Relaxed structures from a DFT study of S on O's site next to a vacancy of O in SiO2 (P3221)

They can include metastable forms, forms that only their symmetry keeps from distorting, and reference structures, such as a clean host or a free molecule. Many lattices were held, and may come from another functional. Learned potentials proposed many of the starting structures, and made any amorphous part.

A supercell with the defect (94 O, 1 S and 48 Si atoms), relaxed in r2SCAN:
143
Lattice="-12.2981 4.2602 0 -2.4596 -12.7805 0 7.3788 4.2602 10.8321" pbc="T T T"
Si -6.119 -10.535 0.014
Si -8.521 -6.261 0.01
Si -3.632 -6.244 0.007
O -11.933 -5.995 0.602
O -7.052 -6.032 0.636
O -2.166 -5.996 0.635
O -9.54 -1.796 0.623
O -4.624 -1.742 0.585
O -7.108 2.574 0.628
O -12.009 2.376 0.669
O -4.728 -10.332 0.799
O -2.183 -2.611 1.081
O -12.011 -2.512 1.146
O -4.711 1.722 1.119
O -9.522 1.755 1.109
O -4.601 -6.778 1.184
O -9.505 -6.746 1.198
O -7.072 -2.487 1.169
S -2.111 -11.714 1.325
Si -3.587 -2.181 1.743
Si -10.98 -6.517 1.81
Si -6.059 -6.51 1.819
Si -1.17 -6.53 1.794
Si -8.544 -2.283 1.799
Si -10.958 1.927 1.811
Si -6.139 2.017 1.794
Si -3.89 -10.902 2.074
O -1.708 -7.922 2.411
O -9.053 -3.673 2.44
O -11.43 0.517 2.44
O -6.695 0.645 2.429
O -11.497 -7.906 2.45
O -6.591 -7.871 2.501
O -4.144 -3.454 2.548
O -3.357 -0.902 2.698
O -5.966 -5.344 2.933
O -10.95 -5.397 2.977
O -1.085 -5.423 2.973
O -8.509 -1.169 2.97
O 1.449 -1.242 3.007
O -6.012 3.125 2.962
O -3.632 -9.638 3.061
Si -2.504 0.248 3.454
Si -7.557 -8.51 3.631
Si -2.614 -8.517 3.612
Si -10.003 -4.256 3.613
Si -0.135 -4.273 3.594
Si -5.078 -4.196 3.631
Si -7.596 -0.003 3.603
Si -9.957 4.225 3.618
O -1.035 -3.049 4.138
O -10.92 -3.082 4.235
O -8.513 -7.37 4.253
O -3.494 -7.329 4.252
O -6.08 -3.126 4.3
O -8.55 1.113 4.263
O -3.579 1.143 4.282
O 1.398 1.075 4.313
O -1.503 -0.488 4.522
O -1.645 -9.161 4.734
O -9.087 -4.869 4.796
O 0.739 -4.866 4.819
O -4.124 -4.833 4.771
O -6.634 -0.601 4.758
O -8.987 3.639 4.776
O -4.194 3.644 4.819
Si -1.096 -1.878 5.255
Si -8.553 -6.255 5.424
Si 1.296 -6.252 5.427
Si -3.586 -6.212 5.41
Si -6.119 -1.973 5.429
Si -8.541 2.235 5.428
Si 1.32 2.248 5.419
Si -3.636 2.264 5.442
O -7.074 -6.03 6.028
O -4.652 -1.723 6.043
O 0.333 -1.707 5.989
O -2.135 -5.971 6.07
O -9.55 -1.747 6.084
O -7.064 2.394 6.055
O -2.166 2.516 6.057
O 2.775 2.505 6.066
O -2.151 -2.324 6.394
O 0.307 -6.788 6.588
O -4.596 -6.743 6.554
O -7.095 -2.46 6.616
O 2.752 -2.482 6.607
O -4.599 1.716 6.618
O 0.301 1.796 6.589
O -7.069 6.018 6.609
Si -3.575 -2.229 7.132
Si -6.057 -6.506 7.19
Si -1.15 -6.527 7.225
Si 1.271 -2.235 7.198
Si -6.068 1.94 7.241
Si -1.164 2.016 7.223
Si 3.762 1.99 7.237
Si -8.558 -2.256 7.254
O -3.993 -3.677 7.735
O -1.693 -7.921 7.829
O 0.723 -3.616 7.832
O -4.096 4.887 7.846
O 3.242 -7.919 7.877
O -6.575 0.571 7.932
O -1.672 0.621 7.853
O 3.226 0.606 7.87
O -5.974 -5.343 8.315
O -1.073 -5.436 8.415
O 3.793 -5.411 8.435
O -3.505 -1.176 8.357
O 1.32 -1.128 8.377
O -5.999 3.106 8.357
O -1.124 3.13 8.395
O 3.821 3.105 8.406
Si -4.989 -4.206 8.903
Si 2.312 -8.542 9.045
Si -0.152 -4.262 9.029
Si -2.599 -0.017 9.014
Si 2.264 0.008 9.026
Si -5.047 4.244 8.985
Si -0.176 4.28 9.008
Si -7.562 -0.011 9.076
O -5.842 -2.942 9.437
O 1.329 1.169 9.643
O -5.99 5.397 9.594
O -1.084 5.47 9.607
O 1.391 -7.384 9.682
O -1.097 -3.135 9.69
O 3.812 -3.09 9.662
O -3.562 1.108 9.656
O -4.158 -4.82 10.15
O 0.813 -4.873 10.179
O -1.661 -0.622 10.185
O 3.178 -0.608 10.213
O -4.128 3.621 10.16
O 5.702 3.601 10.205
O 0.74 3.672 10.194
O -6.688 -0.627 10.299
Si -6 -2.011 10.757
Si -3.623 2.236 10.814
Si 6.229 2.197 10.803
Si 1.281 2.284 10.814
Si -1.168 6.573 10.785
